Relaxed structures: P-3m1 TiSe2(0001) on F-43m HfPdSn(110)

10 cells of TiSe2(0001) on 4 of HfPdSn(110), with [1-100] along [001]; the film is strained by +2.6% and +0.5% in the plane and −0.7% along its normal. The learned potential PET-MAD placed the film on the substrate, for up to three pairs of terminations. DFT then relaxed up to 6 Å on each side of the interface, with the rest of the substrate held and the rest of the film rigid, and the same atoms of each slab alone.

The interface (40 Hf, 40 Pd, 40 Se, 40 Sn and 20 Ti atoms), relaxed in r2SCAN+rVV10:
180
Lattice="0 6.301 0 -17.822 0 0 0 0 44.8" pbc="T T F"
Sn -15.592 6.199 6.64
Sn -11.137 6.199 6.64
Sn -6.681 6.199 6.64
Sn -2.226 6.199 6.64
Pd -13.366 1.553 6.92
Pd -8.91 1.553 6.92
Pd -4.455 1.553 6.92
Pd 0.001 1.553 6.92
Hf -15.59 3.116 6.952
Hf -11.135 3.116 6.952
Hf -6.679 3.116 6.952
Hf -2.224 3.116 6.952
Hf -17.82 0.003 9.02
Hf -13.364 0.003 9.02
Hf -8.909 0.003 9.02
Hf -4.453 0.003 9.02
Sn -13.366 3.163 9.071
Sn -8.911 3.163 9.071
Sn -4.455 3.163 9.071
Sn 0 3.163 9.071
Pd -15.595 4.73 9.096
Pd -11.139 4.73 9.096
Pd -6.684 4.73 9.096
Pd -2.228 4.73 9.096
Sn -15.594 0 11.298
Sn -11.139 0 11.298
Sn -6.683 0 11.298
Sn -2.228 0 11.298
Pd -13.366 1.575 11.298
Pd -8.911 1.575 11.298
Pd -4.455 1.575 11.298
Pd 0 1.575 11.298
Hf -15.594 3.151 11.298
Hf -11.139 3.151 11.298
Hf -6.683 3.151 11.298
Hf -2.228 3.151 11.298
Hf -13.366 0 13.526
Hf -8.911 0 13.526
Hf -4.455 0 13.526
Hf 0 0 13.526
Sn -13.366 3.151 13.526
Sn -8.911 3.151 13.526
Sn -4.455 3.151 13.526
Sn 0 3.151 13.526
Pd -15.594 4.726 13.526
Pd -11.139 4.726 13.526
Pd -6.683 4.726 13.526
Pd -2.228 4.726 13.526
Sn -15.594 0 15.753
Sn -11.139 0 15.753
Sn -6.683 0 15.753
Sn -2.228 0 15.753
Pd -13.366 1.575 15.753
Pd -8.911 1.575 15.753
Pd -4.455 1.575 15.753
Pd 0 1.575 15.753
Hf -15.594 3.151 15.753
Hf -11.139 3.151 15.753
Hf -6.683 3.151 15.753
Hf -2.228 3.151 15.753
Hf -13.366 0 17.981
Hf -8.911 0 17.981
Hf -4.455 0 17.981
Hf 0 0 17.981
Sn -13.366 3.151 17.981
Sn -8.911 3.151 17.981
Sn -4.455 3.151 17.981
Sn 0 3.151 17.981
Pd -15.594 4.726 17.981
Pd -11.139 4.726 17.981
Pd -6.683 4.726 17.981
Pd -2.228 4.726 17.981
Sn -15.594 0 20.209
Sn -11.139 0 20.209
Sn -6.683 0 20.209
Sn -2.228 0 20.209
Pd -13.366 1.575 20.209
Pd -8.911 1.575 20.209
Pd -4.455 1.575 20.209
Pd 0 1.575 20.209
Hf -15.594 3.151 20.209
Hf -11.139 3.151 20.209
Hf -6.683 3.151 20.209
Hf -2.228 3.151 20.209
Sn -13.366 3.135 22.427
Sn -8.892 3.145 22.432
Sn -0.018 3.145 22.432
Sn -4.455 3.15 22.445
Pd -15.598 4.718 22.413
Pd -11.135 4.718 22.413
Hf -13.366 6.285 22.429
Hf -8.902 6.291 22.438
Hf -0.009 6.292 22.438
Hf -4.455 0.008 22.468
Pd -6.674 4.739 22.451
Pd -2.236 4.739 22.452
Sn -15.591 0.026 24.62
Sn -11.141 0.026 24.619
Hf -15.589 3.118 24.595
Hf -11.142 3.118 24.594
Sn -6.68 0.043 24.705
Sn -2.23 0.043 24.708
Pd -13.366 1.53 24.68
Pd -8.906 1.547 24.66
Pd -0.003 1.548 24.66
Pd -4.455 1.584 24.711
Hf -6.675 3.163 24.674
Hf -2.234 3.163 24.676
Sn -17.787 3.323 26.627
Sn -13.365 3.289 26.643
Sn -8.943 3.324 26.624
Pd -15.573 4.808 26.733
Pd -11.157 4.808 26.732
Sn -4.455 3.353 26.765
Pd -6.715 4.833 26.836
Pd -2.193 4.831 26.837
Hf -13.364 0.016 27.131
Hf -17.722 0.069 27.09
Hf -9.008 0.068 27.091
Hf -4.457 0.121 27.151
Se -17.064 1.965 29.024
Se -13.357 1.971 28.981
Se -9.65 1.968 29.023
Se -6.094 1.838 29.231
Se -2.792 1.837 29.237
Se -15.204 5.124 29.177
Se -11.509 5.125 29.176
Se -7.81 5.107 29.252
Se -1.08 5.106 29.255
Se -4.442 5.078 29.502
Ti -15.357 2.92 30.653
Ti -11.357 2.925 30.653
Ti -17.02 6.292 30.664
Ti -9.692 6.292 30.662
Ti -7.845 2.913 30.759
Ti -1.042 2.915 30.764
Ti -13.355 5.9 30.773
Ti -4.444 2.89 30.921
Ti -6.182 6.179 30.98
Ti -2.707 6.18 30.985
Se -15.106 0.861 32.102
Se -11.605 0.863 32.1
Se -13.356 3.866 32.085
Se -16.958 4.08 32.089
Se -9.751 4.08 32.087
Se -8.053 0.921 32.309
Se -0.836 0.922 32.313
Se -6.255 4.024 32.347
Se -2.635 4.024 32.351
Se -4.445 0.916 32.477
Se -16.919 1.959 35.279
Se -13.355 1.959 35.279
Se -9.79 1.959 35.279
Se -6.226 1.959 35.279
Se -2.662 1.959 35.279
Se -15.137 5.109 35.279
Se -11.572 5.109 35.279
Se -8.008 5.109 35.279
Se -4.444 5.109 35.279
Se -0.879 5.109 35.279
Ti -15.142 3.003 36.78
Ti -11.578 3.003 36.78
Ti -8.013 3.003 36.78
Ti -4.449 3.003 36.78
Ti -0.884 3.003 36.78
Ti -16.924 6.153 36.78
Ti -13.36 6.153 36.78
Ti -9.795 6.153 36.78
Ti -6.231 6.153 36.78
Ti -2.667 6.153 36.78
Se -15.136 0.922 38.276
Se -11.572 0.922 38.276
Se -8.007 0.922 38.276
Se -4.443 0.922 38.276
Se -0.878 0.922 38.276
Se -16.918 4.073 38.276
Se -13.354 4.073 38.276
Se -9.789 4.073 38.276
Se -6.225 4.073 38.276
Se -2.66 4.073 38.276

The strained slab of P-3m1 TiSe2(0001) alone (40 Se and 20 Ti atoms), relaxed in r2SCAN+rVV10:
60
Lattice="0 6.301 0 -17.822 0 0 0 0 22.4" pbc="T T F"
Se -16.913 1.877 6.623
Se -13.35 1.876 6.622
Se -9.785 1.876 6.625
Se -6.221 1.876 6.625
Se -2.656 1.877 6.623
Se -15.128 5.027 6.623
Se -11.565 5.026 6.624
Se -8 5.027 6.625
Se -4.435 5.027 6.624
Se -0.87 5.027 6.624
Ti -15.124 2.94 8.125
Ti -11.56 2.936 8.125
Ti -7.995 2.938 8.126
Ti -4.431 2.939 8.125
Ti -0.866 2.939 8.124
Ti -16.917 6.091 8.124
Ti -13.353 6.089 8.124
Ti -9.789 6.087 8.124
Ti -6.225 6.09 8.127
Ti -2.66 6.088 8.123
Se -15.13 0.843 9.62
Se -11.566 0.843 9.62
Se -8.002 0.843 9.621
Se -4.436 0.843 9.62
Se -0.872 0.844 9.62
Se -16.915 3.994 9.621
Se -13.351 3.994 9.62
Se -9.787 3.993 9.621
Se -6.222 3.993 9.621
Se -2.657 3.994 9.62
Se -16.913 1.908 12.668
Se -13.348 1.908 12.668
Se -9.784 1.908 12.668
Se -6.219 1.908 12.668
Se -2.655 1.908 12.668
Se -15.13 5.059 12.668
Se -11.566 5.059 12.668
Se -8.002 5.059 12.668
Se -4.437 5.059 12.668
Se -0.873 5.059 12.668
Ti -15.135 2.952 14.169
Ti -11.571 2.952 14.169
Ti -8.007 2.952 14.169
Ti -4.442 2.952 14.169
Ti -0.878 2.952 14.169
Ti -16.918 6.103 14.169
Ti -13.353 6.103 14.169
Ti -9.789 6.103 14.169
Ti -6.224 6.103 14.169
Ti -2.66 6.103 14.169
Se -15.129 0.872 15.665
Se -11.565 0.872 15.665
Se -8.001 0.872 15.665
Se -4.436 0.872 15.665
Se -0.872 0.872 15.665
Se -16.912 4.022 15.665
Se -13.347 4.022 15.665
Se -9.783 4.022 15.665
Se -6.218 4.022 15.665
Se -2.654 4.022 15.665
